Relaxed crystal structures

YFe2B2 (I4/mmm), relaxed in r2SCAN:
{"group": "I4/mmm", "cell": {"a": 3.461, "c": 9.954}, "sites": [["Y", "2a", 0, 0, 0], ["Fe", "4d", 0, 0.5, 0.25], ["B", "4e", 0, 0, 0.3667]]}

Fe2Ir (Cmcm), relaxed in r2SCAN:
{"group": "Cmcm", "cell": {"a": 2.935, "b": 12.647, "c": 4.215}, "sites": [["Fe", "4c", 0, 0.0874, 0.25], ["Fe", "4c", 0, 0.7486, 0.25], ["Ir", "4c", 0, 0.4161, 0.25]]}

Fe2Ir (I4/mmm), relaxed in r2SCAN:
{"group": "I4/mmm", "cell": {"a": 2.928, "c": 9.077}, "sites": [["Ir", "2a", 0, 0, 0], ["Fe", "4e", 0, 0, 0.3288]]}

Fe2Pt (I4/mmm), relaxed in r2SCAN:
{"group": "I4/mmm", "cell": {"a": 2.901, "c": 9.434}, "sites": [["Pt", "2a", 0, 0, 0], ["Fe", "4e", 0, 0, 0.3235]]}

TiFe6Ga6 (Immm), relaxed in r2SCAN:
{"group": "Immm", "cell": {"a": 4.955, "b": 8.415, "c": 8.537}, "sites": [["Ti", "2a", 0, 0, 0], ["Fe", "4h", 0, 0.2555, 0.5], ["Fe", "8k", 0.25, 0.25, 0.25], ["Ga", "4g", 0, 0.3203, 0], ["Ga", "4i", 0, 0, 0.3378], ["Ga", "4j", 0.5, 0, 0.172]]}

FeAg (P4/mmm), relaxed in r2SCAN:
{"group": "P4/mmm", "cell": {"a": 2.716, "c": 4.051}, "sites": [["Fe", "1a", 0, 0, 0], ["Ag", "1d", 0.5, 0.5, 0.5]]}
